Relaxed structures: R-3 CaSnO3(01-12) on I-42d ZnGeAs2(101)

2 cells of CaSnO3(01-12) on 2 of ZnGeAs2(101), with [2-1-10] along [010]; the film is strained by +4.4% and +2.8% in the plane and −2.9% along its normal. The learned potential PET-MAD placed the film on the substrate, for up to three pairs of terminations. DFT then relaxed up to 6 Å on each side of the interface, with the rest of the substrate held and the rest of the film rigid, and the same atoms of each slab alone.

The interface (40 As, 20 Ca, 20 Ge, 60 O, 20 Sn and 20 Zn atoms), relaxed in r2SCAN+rVV10:
180
Lattice="5.655 0 0 0 12.5163 0 0 0 60.48" pbc="T T F"
As 1.782 1.786 7.81
Zn 0.071 0.336 8.33
Zn 0.446 3.406 9.043
As 1.589 5.557 9.181
As 4.087 11.476 9.263
Ge 2.813 0.984 9.871
As 1.469 9.245 10.284
Ge 0.316 7.192 10.38
As 4.262 2.873 10.538
Ge 2.863 4.764 11.121
Ge 5.632 11.012 11.133
As 1.411 0.385 11.801
As 4.172 6.7 11.851
Zn 0.024 2.284 12.427
Zn 2.749 8.642 12.351
As 1.432 4.184 13.037
As 4.24 10.441 13.054
Zn 0 6.064 13.677
Zn 2.828 12.322 13.677
As 4.241 1.691 14.31
As 1.414 7.95 14.31
Ge 2.828 3.574 14.938
Ge 0 9.832 14.938
As 4.238 5.458 15.568
As 1.41 11.716 15.568
Ge 0 1.083 16.199
Ge 2.828 7.342 16.199
As 1.414 2.966 16.826
As 4.241 9.224 16.826
Zn 0 4.851 17.46
Zn 2.828 11.109 17.46
As 4.245 0.477 18.091
As 1.417 6.735 18.091
Zn 2.828 2.361 18.722
Zn 0 8.619 18.722
As 4.241 4.247 19.355
As 1.414 10.505 19.355
Ge 2.828 6.129 19.983
Ge 0 12.387 19.983
As 1.41 1.754 20.613
As 4.238 8.013 20.613
Ge 0 3.638 21.244
Ge 2.828 9.897 21.244
As 1.414 5.521 21.871
As 4.241 11.779 21.871
Zn 2.828 1.148 22.505
Zn 0 7.406 22.505
As 4.245 3.032 23.136
As 1.417 9.29 23.136
Zn 2.828 4.916 23.766
Zn 0 11.174 23.766
As 1.414 0.543 24.4
As 4.241 6.801 24.4
Ge 0 2.426 25.028
Ge 2.828 8.684 25.028
As 1.41 4.309 25.658
As 4.238 10.568 25.658
Ge 0 6.194 26.289
Ge 2.828 12.452 26.289
As 4.241 1.818 26.916
As 1.414 8.076 26.916
Zn 2.835 3.692 27.511
Zn 0.021 9.992 27.532
As 4.217 5.584 28.151
As 1.447 11.864 28.197
Zn 2.824 7.466 28.826
Zn 5.606 1.166 28.897
As 1.359 3.118 29.397
As 4.255 9.343 29.372
Ge 5.639 5.039 30.034
Ge 2.872 11.258 30.087
As 1.474 6.791 30.758
Ge 3.12 2.558 30.901
As 4.33 0.52 31.011
Ge 0.12 8.782 31.213
As 1.094 10.925 31.741
As 4.469 4.207 32.007
Zn 2.918 6 32.561
As 3.965 8.294 32.659
Zn 2.818 10.269 33.339
O 2.631 5.753 34.494
O 2.844 11.778 34.626
O 1.753 2.279 34.738
Ca 0.687 4.589 34.778
O 1.814 8.826 34.851
Ca 0.549 10.898 35.015
Sn 3.531 7.602 35.123
Sn 3.401 1.187 35.187
O 4.605 2.86 35.611
O 5.214 6.484 35.825
O 5.141 0.248 35.855
O 4.681 9.207 35.885
Sn 0.643 1.873 36.475
Sn 0.706 8.114 36.514
Ca 3.452 4.746 36.576
Ca 3.392 10.9 36.755
O 2.413 0.838 36.934
O 2.51 7.15 36.881
O 1.314 3.853 36.997
O 1.314 10.132 37.106
O 5.631 1.955 38.412
O 0.028 8.162 38.459
O 4.517 4.886 38.629
O 4.542 11.183 38.681
Ca 3.538 1.047 38.886
Ca 3.557 7.301 38.868
Sn 0.682 3.911 38.964
Sn 0.677 10.158 39.007
O 1.849 5.511 39.621
O 1.849 11.769 39.621
O 2.37 2.834 39.787
O 2.37 9.092 39.787
Sn 3.521 4.452 40.432
Sn 3.521 10.71 40.432
Ca 0.68 1.057 40.564
Ca 0.68 7.315 40.564
O 5.325 3.443 40.761
O 5.325 9.702 40.761
O 4.211 0.174 40.974
O 4.211 6.432 40.974
O 2.834 4.55 42.363
O 2.834 10.808 42.363
O 1.72 1.28 42.576
O 1.72 7.539 42.576
Ca 0.711 3.667 42.773
Ca 0.711 9.925 42.773
Sn 3.524 0.271 42.905
Sn 3.524 6.529 42.905
O 4.676 1.889 43.548
O 4.676 8.147 43.548
O 5.197 5.471 43.714
O 5.197 11.729 43.714
Sn 0.694 0.83 44.359
Sn 0.694 7.088 44.359
Ca 3.507 3.693 44.491
Ca 3.507 9.952 44.491
O 2.498 6.08 44.687
O 2.498 12.338 44.687
O 1.383 2.81 44.9
O 1.383 9.068 44.9
O 0.006 0.928 46.29
O 0.006 7.187 46.29
O 4.548 3.917 46.503
O 4.548 10.175 46.503
Ca 3.538 0.045 46.7
Ca 3.538 6.304 46.7
Sn 0.696 2.908 46.832
Sn 0.696 9.166 46.832
O 1.849 4.526 47.475
O 1.849 10.784 47.475
O 2.37 1.849 47.641
O 2.37 8.107 47.641
Sn 3.529 3.45 48.289
Sn 3.529 9.708 48.289
Ca 0.671 0.064 48.366
Ca 0.671 6.322 48.366
O 5.341 2.451 48.614
O 5.341 8.71 48.614
O 4.25 5.402 48.847
O 4.25 11.66 48.847
O 2.895 3.493 50.233
O 2.895 9.752 50.233
O 1.776 0.204 50.276
O 1.776 6.462 50.276
Ca 0.704 2.713 50.653
Ca 0.704 8.972 50.653
Sn 3.551 5.5 50.782
Sn 3.551 11.758 50.782
O 4.666 0.88 51.452
O 4.666 7.138 51.452
O 5.218 4.504 51.666
O 5.218 10.762 51.666
Sn 0.802 6.135 52.045
Sn 0.802 12.393 52.045
Ca 3.381 2.709 52.393
Ca 3.381 8.967 52.393
O 2.429 4.968 52.469
O 2.429 11.226 52.469
O 1.427 1.667 52.651
O 1.427 7.925 52.651

The strained slab of R-3 CaSnO3(01-12) alone (20 Ca, 60 O and 20 Sn atoms), relaxed in r2SCAN+rVV10:
100
Lattice="5.655 0 0 0 12.5163 0 0 0 32" pbc="T T F"
O 2.773 5.671 6.993
O 2.773 11.929 6.993
O 1.779 2.364 7.162
Ca 0.823 4.626 7.247
O 1.779 8.623 7.162
Ca 0.822 10.885 7.247
Sn 3.402 1.199 7.595
Sn 3.402 7.457 7.595
O 4.639 2.83 7.96
O 4.639 9.088 7.96
O 5.195 0.2 8.181
O 5.195 6.458 8.181
Sn 0.651 1.842 8.845
Sn 0.651 8.1 8.845
Ca 3.504 4.616 8.982
Ca 3.504 10.874 8.982
O 2.434 0.897 9.359
O 1.306 3.851 9.399
O 2.434 7.155 9.359
O 1.306 10.11 9.399
O 5.608 1.94 10.775
O 5.608 8.199 10.775
O 4.52 4.883 11.017
O 4.52 11.142 11.017
Ca 3.535 1.016 11.272
Sn 0.675 3.889 11.343
Ca 3.535 7.275 11.273
Sn 0.675 10.147 11.343
O 1.835 5.49 11.987
O 1.835 11.748 11.987
O 2.357 2.813 12.154
O 2.357 9.071 12.154
Sn 3.508 4.43 12.798
Sn 3.508 10.688 12.798
Ca 0.666 1.036 12.93
Ca 0.666 7.294 12.93
O 5.312 3.422 13.127
O 5.312 9.68 13.127
O 4.198 0.153 13.34
O 4.198 6.411 13.34
O 2.82 4.529 14.729
O 2.82 10.787 14.729
O 1.707 1.259 14.942
O 1.707 7.517 14.942
Ca 0.697 3.646 15.14
Ca 0.697 9.904 15.14
Sn 3.51 0.25 15.271
Sn 3.51 6.508 15.271
O 4.663 1.868 15.914
O 4.663 8.126 15.914
O 5.184 5.449 16.081
O 5.184 11.707 16.081
Sn 0.68 0.808 16.725
Sn 0.68 7.067 16.725
Ca 3.494 3.672 16.857
Ca 3.494 9.93 16.857
O 2.484 6.059 17.054
O 2.484 12.317 17.054
O 1.37 2.789 17.267
O 1.37 9.047 17.267
O 5.648 0.907 18.656
O 5.648 7.165 18.656
O 4.535 3.896 18.869
O 4.535 10.154 18.869
Ca 3.525 0.024 19.067
Ca 3.525 6.282 19.067
Sn 0.683 2.886 19.198
Sn 0.683 9.145 19.198
O 1.835 4.504 19.841
O 1.835 10.762 19.841
O 2.357 1.827 20.007
O 2.357 8.086 20.007
Ca 0.658 0.043 20.733
Sn 3.516 3.429 20.656
Ca 0.658 6.301 20.733
Sn 3.516 9.687 20.656
O 5.327 2.43 20.981
O 5.327 8.688 20.981
O 4.237 5.381 21.213
O 4.237 11.639 21.213
O 1.763 0.183 22.642
O 2.882 3.472 22.6
O 1.763 6.441 22.642
O 2.882 9.73 22.6
Ca 0.691 2.692 23.019
Ca 0.691 8.95 23.019
Sn 3.538 5.479 23.148
Sn 3.538 11.737 23.148
O 4.653 0.859 23.818
O 4.653 7.117 23.818
O 5.205 4.482 24.032
O 5.205 10.741 24.032
Sn 0.789 6.114 24.411
Sn 0.789 12.372 24.411
Ca 3.368 2.688 24.759
O 2.416 4.947 24.835
Ca 3.368 8.946 24.759
O 2.416 11.205 24.835
O 1.414 1.646 25.017
O 1.414 7.904 25.017
